Relaxed structures from a DFT study of the reaction GeH4(g) + Cl* → GeH3* + HCl(g) (exchange with a surface group; the two bonds swap partners) at a surface Si atom on Cl-covered Si(110)

They can include metastable forms and reference structures, such as a clean host or a free molecule. Learned potentials proposed many of the starting structures, and made any amorphous part.

A slab (Cl12GeH16Si60), relaxed in r2SCAN+rVV10 with the first 24 atoms held:
89
Lattice="11.5311 0 0 0 10.8716 0 0 0 27.5" pbc="T T F"
H 0 0.499 6
H 3.844 0.499 6
H 7.687 0.499 6
H 1.922 3.578 6
H 5.766 3.578 6
H 9.609 3.578 6
H 0 5.934 6
H 3.844 5.934 6
H 7.687 5.934 6
H 1.922 9.014 6
H 5.766 9.014 6
H 9.609 9.014 6
Si 0 1.359 7.217
Si 3.844 1.359 7.217
Si 7.687 1.359 7.217
Si 1.922 2.718 7.217
Si 5.766 2.718 7.217
Si 9.609 2.718 7.217
Si 0 6.795 7.217
Si 3.844 6.795 7.217
Si 7.687 6.795 7.217
Si 1.922 8.154 7.217
Si 5.766 8.154 7.217
Si 9.609 8.154 7.217
Si 1.921 4.077 9.132
Si 5.765 4.078 9.131
Si 9.609 4.077 9.132
Si 0 5.434 9.127
Si 3.843 5.434 9.127
Si 7.687 5.434 9.127
Si 1.921 9.513 9.132
Si 5.765 9.513 9.132
Si 9.609 9.513 9.132
Si 0 10.87 9.127
Si 3.843 10.87 9.126
Si 7.687 10.869 9.126
Si -0.001 1.363 11.04
Si 3.843 1.363 11.038
Si 7.687 1.364 11.038
Si 5.765 2.713 11.048
Si -0.001 6.799 11.039
Si 3.843 6.8 11.04
Si 7.687 6.8 11.04
Si 9.609 8.149 11.05
Si 1.921 2.713 11.051
Si 9.609 2.713 11.051
Si 1.921 8.149 11.05
Si 5.765 8.148 11.051
Si -0.001 5.419 12.937
Si 3.843 5.42 12.939
Si 7.687 5.42 12.938
Si -0.001 10.855 12.939
Si 3.843 10.853 12.935
Si 7.687 10.853 12.934
Si 1.921 4.091 12.958
Si 5.765 4.092 12.954
Si 9.609 4.092 12.959
Si 1.921 9.526 12.958
Si 5.765 9.526 12.958
Si 9.609 9.526 12.958
Si -0.001 1.386 14.8
Si 3.842 1.384 14.793
Si 7.687 1.385 14.792
Si 1.922 2.68 14.822
Si 5.764 2.679 14.814
Si 9.608 2.68 14.823
Si -0.001 6.821 14.798
Si 3.844 6.821 14.801
Si 7.686 6.821 14.8
Si 1.921 8.115 14.823
Si 5.765 8.116 14.824
Si 9.608 8.115 14.822
Cl 0 0.534 16.66
Cl 3.846 0.533 16.654
Cl 7.685 0.533 16.651
Cl 1.929 3.423 16.731
Cl 5.764 3.426 16.722
Cl 9.602 3.421 16.733
Cl 3.844 5.971 16.663
Cl 7.686 5.969 16.66
Cl 11.53 5.964 16.656
Cl 1.92 8.861 16.731
Cl 5.766 8.863 16.732
Cl 9.609 8.863 16.73
H 5.787 0.053 19.282
H 7.002 2.201 19.57
H 4.52 2.153 19.666
Ge 5.791 1.391 20.006
H 5.854 1.15 21.507

A slab (Cl11GeH15Si60), relaxed in r2SCAN+rVV10 with the first 24 atoms held:
87
Lattice="11.5311 0 0 0 10.8716 0 0 0 27.5" pbc="T T F"
H 0 0.499 6
H 3.844 0.499 6
H 7.687 0.499 6
H 1.922 3.578 6
H 5.766 3.578 6
H 9.609 3.578 6
H 0 5.934 6
H 3.844 5.934 6
H 7.687 5.934 6
H 1.922 9.014 6
H 5.766 9.014 6
H 9.609 9.014 6
Si 0 1.359 7.217
Si 3.844 1.359 7.217
Si 7.687 1.359 7.217
Si 1.922 2.718 7.217
Si 5.766 2.718 7.217
Si 9.609 2.718 7.217
Si 0 6.795 7.217
Si 3.844 6.795 7.217
Si 7.687 6.795 7.217
Si 1.922 8.154 7.217
Si 5.766 8.154 7.217
Si 9.609 8.154 7.217
Si 1.921 4.075 9.14
Si 9.612 4.075 9.143
Si 0.001 5.437 9.121
Si 3.844 5.429 9.113
Si 7.685 5.428 9.111
Si 1.926 9.508 9.147
Si 5.764 9.51 9.141
Si 9.608 9.508 9.145
Si 0.001 10.862 9.114
Si 3.845 10.869 9.121
Si 7.687 10.864 9.109
Si 5.763 4.071 9.151
Si 0.003 1.358 11.013
Si 3.846 1.362 11.027
Si 7.684 1.367 10.999
Si 0.001 6.808 11.025
Si 3.848 6.789 11.017
Si 7.682 6.795 11.008
Si 1.923 2.709 11.066
Si 5.766 2.717 11.095
Si 9.611 2.709 11.072
Si 1.932 8.15 11.086
Si 5.762 8.148 11.072
Si 9.601 8.15 11.082
Si 3.847 0.004 12.931
Si 7.67 0.001 12.882
Si 0.001 5.411 12.896
Si 3.857 5.388 12.887
Si 7.681 5.405 12.88
Si 0.001 10.833 12.884
Si 1.92 4.079 12.992
Si 9.61 4.085 13
Si 1.936 9.518 13.025
Si 5.758 9.53 12.996
Si 9.594 9.538 13.005
Si 5.775 4.053 13.057
Si 11.525 1.34 14.734
Si 7.643 1.386 14.735
Si 3.864 6.769 14.738
Si 7.698 6.816 14.71
Si 3.889 1.405 14.79
Si 11.528 6.79 14.755
Si 1.914 2.634 14.853
Si 9.596 2.632 14.859
Si 1.936 8.057 14.892
Si 5.767 8.088 14.863
Si 9.618 8.1 14.877
Si 5.777 2.749 15.052
Cl 7.786 0.134 16.356
Cl 7.69 5.683 16.417
Cl 0.005 0.231 16.457
Cl 3.805 0.277 16.51
Cl 3.92 5.628 16.453
Cl 11.473 5.719 16.498
Cl 1.796 3.21 16.828
Cl 9.569 3.152 16.86
Cl 1.952 8.583 16.884
Cl 5.745 8.615 16.856
Cl 9.633 8.564 16.887
Ge 5.705 3.03 17.482
H 4.253 3.124 17.9
H 6.287 1.723 17.995
H 6.483 4.192 18.057
